Relaxed surfaces of ZnNH2F (Pmm2)

Miller indices refer to the conventional cell with roughly a = 3.4 Å, b = 3.5 Å, c = 3.9 Å. A slab's termination, or an adsorbate's site, needn't be the most stable one. Unless it was free, the lattice is the bulk crystal's, which may come from another functional.

A (110) slab (12 F, 24 H, 12 N and 12 Zn atoms), relaxed in r2SCAN+rVV10 with the first 22 atoms held:
60
Lattice="4.8962 0 0 0 7.6091 0 0 0 28.6201" pbc="T T F"
Zn 4.73 3.799 11.863
Zn 4.73 7.604 11.863
H 2.915 2.312 12.519
H 2.915 6.117 12.519
F 1.016 1.078 13.087
N 3.464 2.954 13.087
F 1.016 4.883 13.087
N 3.464 6.759 13.087
H 4.012 2.312 13.654
H 4.012 6.117 13.654
Zn 2.198 3.799 14.31
Zn 2.198 7.604 14.31
H 0.384 2.312 14.966
H 0.384 6.117 14.966
F 3.38 1.078 15.533
N 0.932 2.954 15.533
F 3.38 4.883 15.533
N 0.932 6.759 15.533
H 1.481 2.312 16.101
H 1.481 6.117 16.101
Zn 4.563 3.799 16.757
Zn 4.563 7.604 16.757
H 3.234 6.908 7.033
H 3.28 3.177 7.169
N 3.545 7.027 7.991
N 3.674 3.068 8.099
H 4.502 3.666 8.114
H 4.268 6.326 8.136
F 1.25 5.057 8.298
F 1.181 0.983 8.395
Zn 4.107 1.214 8.443
Zn 1.987 6.877 9.113
Zn 2.343 3.764 9.361
H 0.535 2.342 10.089
H 0.262 5.883 10.322
F 3.752 1.069 10.486
N 1.112 2.973 10.637
F 3.518 4.841 10.63
N 0.965 6.529 10.689
H 1.664 2.307 11.174
H 1.528 5.928 11.284
H 2.868 2.124 17.336
H 2.732 6.112 17.446
N 3.431 2.725 17.931
F 0.878 1.037 17.991
N 3.284 6.777 17.983
F 0.644 4.873 18.135
H 4.135 2.078 18.298
H 3.861 6.146 18.531
Zn 2.053 7.568 19.259
Zn 2.409 3.072 19.508
F 3.215 4.787 20.225
Zn 0.289 5.018 20.177
F 3.146 1.252 20.322
H 0.128 2.521 20.484
N 0.723 6.872 20.521
H 4.791 7.471 20.506
N 0.852 3.223 20.629
H 1.116 6.982 21.451
H 1.162 3.103 21.587

A (110) slab (6 F, 12 H, 6 N and 6 Zn atoms), relaxed in r2SCAN+rVV10 with the first 13 atoms held:
30
Lattice="3.8045 0 0 0 4.8962 0 0 0 29.1876" pbc="T T F"
F 2.726 1.016 11.863
N 0.85 3.464 11.863
H 1.492 4.012 12.431
Zn 0.005 2.198 13.087
H 1.492 0.384 13.743
N 0.85 0.932 14.31
F 2.726 3.38 14.31
H 1.492 1.481 14.878
Zn 0.005 4.563 15.533
H 1.492 2.749 16.189
F 2.726 0.849 16.757
N 0.85 3.297 16.757
H 1.492 3.846 17.324
F 1.749 2.501 7.219
Zn 3.327 2.214 8.151
H 1.094 0.376 8.571
N 0.577 0.985 9.205
F 2.694 3.51 9.519
H 1.29 1.604 9.59
Zn 3.784 4.715 10.661
H 1.482 2.915 11.281
Zn 0.003 2.014 17.953
H 1.738 0.656 18.971
F 2.676 3.299 19.031
N 0.821 0.888 19.351
H 0.988 1.551 20.123
Zn 0.259 4.187 20.218
N 0.329 2.914 21.555
H 3.208 2.539 21.748
H 0.715 3.215 22.441

A (100) slab (10 F, 20 H, 10 N and 10 Zn atoms), relaxed in r2SCAN+rVV10:
50
Lattice="3.5206 0 0 0 7.6091 0 0 0 30.9535" pbc="T T F"
H 1.76 0.015 5.921
H 1.76 1.611 6.115
N 1.76 0.737 6.636
Zn 0 0.665 7.573
F 0 2.272 8.702
F 0 6.731 8.75
H 1.76 5.039 9.281
H 1.76 1.208 9.633
N 1.76 4.459 10.121
Zn 0 3.605 10.212
N 1.76 0.735 10.536
Zn 0 7.519 10.619
H 1.76 5.15 10.87
H 1.76 1.526 11.177
F 0 2.636 11.995
F 0 6.249 12.14
H 1.76 5.059 12.941
H 1.76 1.171 12.955
Zn 0 3.62 13.74
N 1.76 0.592 13.791
N 1.76 4.45 13.757
Zn 0 7.353 13.849
H 1.76 1.287 14.535
H 1.76 5.112 14.529
F 0 2.479 15.419
F 0 6.283 15.535
H 1.76 1.308 16.424
H 1.76 5.091 16.418
Zn 0 3.549 17.105
N 1.76 0.645 17.197
N 1.76 4.397 17.162
Zn 0 7.425 17.213
H 1.76 1.255 18.013
H 1.76 4.976 17.998
F 0 2.445 18.814
F 0 6.44 18.958
H 1.76 5.331 19.777
H 1.76 1.346 20.083
Zn 0 3.715 20.335
N 1.76 4.54 20.418
Zn 0 7.409 20.742
N 1.76 0.655 20.833
H 1.76 5.013 21.321
H 1.76 1.234 21.673
F 0 2.927 22.203
F 0 6.077 22.251
Zn 0 4.47 23.38
N 1.76 4.542 24.317
H 1.76 5.416 24.839
H 1.76 3.819 25.033
